Relaxed structures: Fd-3m La2Hf2O7(110) on C2/m Zn2V2O7(021)

1 cell of La2Hf2O7(110) on 2 of Zn2V2O7(021), with [1-10] along [11-2]; the film is strained by +3.7% and −2.1% in the plane and −0.3% along its normal. The learned potential PET-MAD placed the film on the substrate, for up to three pairs of terminations. DFT then relaxed up to 6 Å on each side of the interface, with the rest of the substrate held and the rest of the film rigid, and the same atoms of each slab alone.

The interface (20 Hf, 20 La, 154 O, 24 V and 24 Zn atoms), relaxed in r2SCAN+rVV10:
242
Lattice="4.4267 6.4144 0 -8.4696 6.4144 0 0 0 53.76" pbc="T T F"
O -3.42 5.713 7.286
O 3.028 5.713 7.286
O -5.553 4.731 8.681
O 0.895 4.731 8.681
O -6.79 7.348 8.732
O -0.342 7.348 8.732
V -3.593 5.232 8.771
V 2.855 5.232 8.771
O -3.49 3.383 9.049
O -5.511 9.797 9.049
Zn 1.151 2.752 9.096
Zn -0.87 9.166 9.096
O -1.8 5.158 9.33
O -3.821 11.573 9.33
V -6.717 5.83 9.433
V -0.268 5.83 9.433
Zn -2.253 2.13 9.646
Zn -4.274 8.544 9.646
O -4.038 6.627 9.798
O 2.41 6.627 9.798
O -0.398 2.641 10.252
O -2.419 9.055 10.252
O -6.402 5.936 11.133
O 0.046 5.936 11.133
O -2.477 2.116 11.707
O -4.498 8.53 11.707
Zn -4.509 6.421 11.813
Zn 1.939 6.421 11.813
V -0.273 2.527 11.997
V -2.294 8.942 11.997
O 1.443 2.941 12.175
O -3.202 4.928 12.192
O 3.246 4.928 12.192
O -0.578 9.356 12.175
O -0.305 0.972 12.569
V -3.368 3.301 12.644
O -2.327 7.386 12.569
V -5.389 9.715 12.644
Zn -7.597 5.775 12.711
Zn -1.149 5.775 12.711
O -0.956 3.747 13.036
O -2.978 10.161 13.036
O -5.629 6.456 13.5
O 0.819 6.456 13.5
O -3.224 3.057 14.313
O -5.246 9.471 14.313
O -1.354 5.757 14.785
O -3.375 12.172 14.785
Zn -1.203 3.712 15.095
Zn -3.224 10.127 15.095
V -5.504 6.202 15.176
V 0.944 6.202 15.176
O 0 2.147 15.349
O -2.022 8.562 15.349
O -3.825 6.567 15.496
O 2.623 6.567 15.496
O -5.629 4.573 15.644
O 0.819 4.573 15.644
V -0.125 0.518 15.817
V -2.147 6.932 15.817
Zn 2.022 3.008 15.898
Zn 0 9.422 15.898
O -6.297 7.377 16.208
O 0.151 7.377 16.208
O -2.405 3.663 16.68
O -4.426 10.078 16.68
O 0 0.264 17.493
O -2.022 6.679 17.493
O 1.871 2.965 17.965
O -0.151 9.379 17.965
Zn -6.448 7.334 18.276
Zn 0 7.334 18.276
V -2.28 3.409 18.356
V -4.301 9.824 18.356
O -5.246 5.769 18.529
O 1.202 5.769 18.529
O -0.601 3.775 18.677
O -2.623 10.189 18.677
O -4.426 8.194 18.824
O 2.022 8.194 18.824
V -5.371 4.14 18.997
V 1.077 4.14 18.997
Zn -3.224 6.63 19.078
Zn 3.224 6.63 19.078
O -3.073 4.585 19.388
O -5.095 10.999 19.388
O -7.65 7.285 19.86
O -1.202 7.285 19.86
O 1.202 3.886 20.674
O -0.819 10.3 20.674
O -3.524 6.628 21.102
O 3.091 6.555 21.155
Zn -3.317 4.511 21.413
Zn -5.09 10.938 21.378
V -1.035 6.95 21.509
V -7.481 7.089 21.539
O -3.791 9.399 21.593
O -1.395 5.313 21.767
O -2.191 2.833 21.858
O 0.642 7.084 21.942
O -5.877 7.683 21.917
O -3.038 11.897 21.998
Zn -0.212 3.745 22.099
V -4.139 7.836 22.145
V 2.288 7.607 22.296
Zn -1.982 10.232 22.401
O 0.039 1.732 22.598
O -1.765 8.137 22.555
O -4.604 4.623 22.93
O 2.873 4.343 23.186
O 0.39 4.296 23.82
O -3.957 7.529 23.842
O 2.43 7.275 23.987
V -3.853 4.471 24.467
O -2.162 4.801 24.467
Zn 0.011 1.452 24.618
V 2.048 4.041 24.591
Zn -2.067 8.062 24.578
O -2.509 9.964 24.641
O -6.47 8.771 24.905
O -7.379 6.315 25.031
Zn -5.528 7.053 24.971
O 0.46 9.33 25.056
O -0.902 6.891 25.45
Zn 1.081 7.295 25.43
V -0.642 4.512 25.541
O -4.624 5.459 25.642
O -0.742 2.838 25.706
O -4.96 10.92 25.724
V -3.272 11.127 25.717
O 1.077 5.063 25.884
O -1.182 4.858 27.159
O 1.029 7.696 27.294
O -2.79 11.079 27.31
La -3.648 3.837 27.52
Hf -1.096 7.087 27.55
O -3.062 6.704 27.819
O -1.229 9.028 27.929
O -4.894 5.003 29.23
O 0.024 1.353 29.342
O -2.399 3.123 29.307
O -0.461 6.469 29.336
La 2.15 7.033 29.306
Hf -2.217 10.182 29.333
La -0.103 3.794 29.395
O 1.954 4.731 29.383
Hf -4.229 6.99 29.446
O -3.87 9.027 29.423
O -3.048 11.405 30.74
O -5.645 7.539 30.802
O -3.101 6.46 30.916
O -1.308 9.161 30.858
Hf -7.646 7.101 31.089
La -5.361 10.225 31.053
Hf -1.09 7.03 31.244
La -3.329 3.756 31.273
O 0.839 7.585 31.531
O 0.756 2.747 31.574
O -0.975 4.953 31.561
O 3.348 6.514 31.576
O -1.926 2.741 33.094
Hf -0.113 3.846 33.113
O -4.44 4.695 33.11
O 1.622 4.979 33.141
O -6.927 6.542 33.072
Hf 2.095 7.021 33.108
La -4.421 7.066 33.13
O -1.822 7.551 33.087
O -4.333 9.427 33.083
La -2.198 10.326 33.097
O 0.719 2.737 34.648
O -0.993 4.954 34.649
O 3.329 6.532 34.656
O 0.822 7.575 34.654
La -3.36 3.847 34.988
Hf -7.599 7.055 34.989
Hf -1.148 7.052 34.988
La -5.381 10.262 34.989
O -3.118 6.533 35.324
O -5.628 7.57 35.326
O -1.303 9.153 35.327
O -3.015 11.368 35.33
O 0.189 1.158 36.881
O -2.304 3.009 36.881
La -0.137 3.848 36.881
O 2.03 4.683 36.882
O -4.796 4.949 36.885
O -0.467 6.537 36.882
Hf -4.372 7.053 36.881
La 2.075 7.055 36.881
O -3.947 9.156 36.879
Hf -2.157 10.259 36.88
O -3.119 6.532 38.441
O -5.626 7.575 38.439
O -1.303 9.151 38.433
O -3.014 11.368 38.434
La -3.36 3.848 38.774
Hf -7.596 7.052 38.773
Hf -1.15 7.055 38.774
La -5.381 10.261 38.773
O 0.718 2.739 39.111
O -0.993 4.954 39.115
O 3.33 6.533 39.109
O 0.821 7.57 39.111
O -1.925 2.741 40.664
Hf -0.135 3.845 40.665
O -4.418 4.683 40.667
O 1.652 4.949 40.67
O -6.915 6.537 40.667
La -4.373 7.055 40.666
Hf 2.077 7.053 40.666
O -1.832 7.572 40.666
O -4.326 9.424 40.666
La -2.159 10.263 40.666
O 0.741 2.729 42.166
O -1.004 4.947 42.2
O 3.327 6.537 42.204
O 0.827 7.602 42.213
La -3.259 3.775 42.487
Hf -1.087 6.985 42.467
Hf -7.649 7.111 42.675
La -5.403 10.232 42.711
O -1.25 9.155 42.813
O -3.097 6.455 42.858
O -5.659 7.532 43.018
O -3.036 11.4 43.04
O -3.842 9.029 44.317
Hf -2.106 10.073 44.312
O -0.024 1.365 44.438
O 1.927 4.766 44.401
O -0.497 6.581 44.37
Hf -4.203 6.992 44.372
O -2.484 3.129 44.511
La 2.132 7.059 44.484
La -0.135 3.83 44.589
O -4.917 5.006 44.617
O -1.339 9.135 45.944
O -3.089 6.724 46.013
Hf -1.042 6.929 46.189
La -3.622 3.732 46.321
O -1.014 4.93 46.501
O 0.847 7.75 46.522

The strained slab of Fd-3m La2Hf2O7(110) alone (20 Hf, 20 La and 70 O atoms), relaxed in r2SCAN+rVV10:
110
Lattice="4.4267 6.4144 0 -8.4696 6.4144 0 0 0 33.6" pbc="T T F"
O -1.034 4.927 7.185
O 0.861 7.737 7.155
La -3.577 3.769 7.362
Hf -1.026 6.936 7.493
O -3.083 6.702 7.654
O -1.325 9.126 7.726
La -0.129 3.865 9.101
O -4.877 4.983 9.06
O -0.009 1.371 9.219
O -2.449 3.122 9.171
O 1.961 4.764 9.234
La 2.116 7.069 9.188
O -0.486 6.577 9.308
Hf -4.172 6.969 9.313
O -3.8 9.01 9.365
Hf -2.064 10.051 9.376
O -5.634 7.511 10.634
O -2.997 11.399 10.61
O -3.067 6.428 10.817
Hf -7.634 7.11 10.946
O -1.211 9.145 10.876
La -5.357 10.217 10.913
La -3.24 3.763 11.214
Hf -1.061 6.97 11.245
O 0.81 2.717 11.502
O -0.943 4.928 11.476
O 3.37 6.493 11.462
O 0.868 7.554 11.464
O -1.885 2.724 13.005
Hf -0.055 3.81 13.018
O -4.402 4.693 13.017
O -6.902 6.528 12.972
Hf 2.141 6.998 13.014
La -4.404 7.069 13.024
O -1.837 7.536 13.023
O -4.315 9.436 12.965
La -2.185 10.371 13.028
O 1.654 4.967 13.057
O 0.755 2.72 14.561
O -0.957 4.937 14.562
O 3.365 6.515 14.568
O 0.858 7.559 14.566
La -3.324 3.83 14.9
Hf -7.563 7.038 14.902
Hf -1.112 7.036 14.9
La -5.346 10.245 14.901
O -3.082 6.516 15.236
O -5.592 7.554 15.238
O -1.267 9.136 15.239
O -2.979 11.352 15.242
O 0.225 1.141 16.793
O -2.269 2.993 16.794
La -0.101 3.832 16.794
O 2.066 4.666 16.794
O -4.76 4.932 16.797
O -0.431 6.52 16.794
Hf -4.336 7.037 16.794
La 2.111 7.038 16.794
O -3.911 9.139 16.791
Hf -2.121 10.242 16.793
O -1.267 9.134 18.346
O -2.978 11.351 18.347
O -3.083 6.515 18.353
O -5.59 7.559 18.351
La -3.324 3.831 18.686
Hf -7.56 7.036 18.685
Hf -1.115 7.038 18.687
La -5.346 10.244 18.685
O 0.754 2.722 19.024
O -0.957 4.937 19.027
O 3.366 6.516 19.021
O 0.856 7.554 19.023
O -1.889 2.724 20.576
Hf -0.1 3.828 20.578
O -4.382 4.666 20.579
O 1.688 4.932 20.582
O -6.88 6.52 20.579
La -4.337 7.038 20.579
Hf 2.112 7.037 20.579
O -1.796 7.556 20.578
O -4.29 9.407 20.578
La -2.123 10.246 20.578
O 0.777 2.712 22.078
O -0.968 4.931 22.112
O 3.363 6.521 22.117
O 0.862 7.585 22.125
La -3.223 3.759 22.399
Hf -1.051 6.969 22.38
Hf -7.614 7.094 22.588
La -5.367 10.215 22.623
O -1.214 9.138 22.725
O -3.061 6.438 22.77
O -5.623 7.516 22.931
O -3.001 11.384 22.952
O -3.806 9.013 24.23
Hf -2.07 10.057 24.224
O 1.963 4.749 24.313
O -0.462 6.564 24.282
Hf -4.168 6.975 24.284
O 0.012 1.348 24.35
O -2.448 3.112 24.424
La 2.167 7.042 24.396
La -0.1 3.814 24.501
O -4.882 4.989 24.529
O -3.054 6.707 25.925
O -1.303 9.119 25.856
Hf -1.006 6.912 26.102
La -3.586 3.715 26.233
O -0.978 4.913 26.413
O 0.883 7.734 26.435
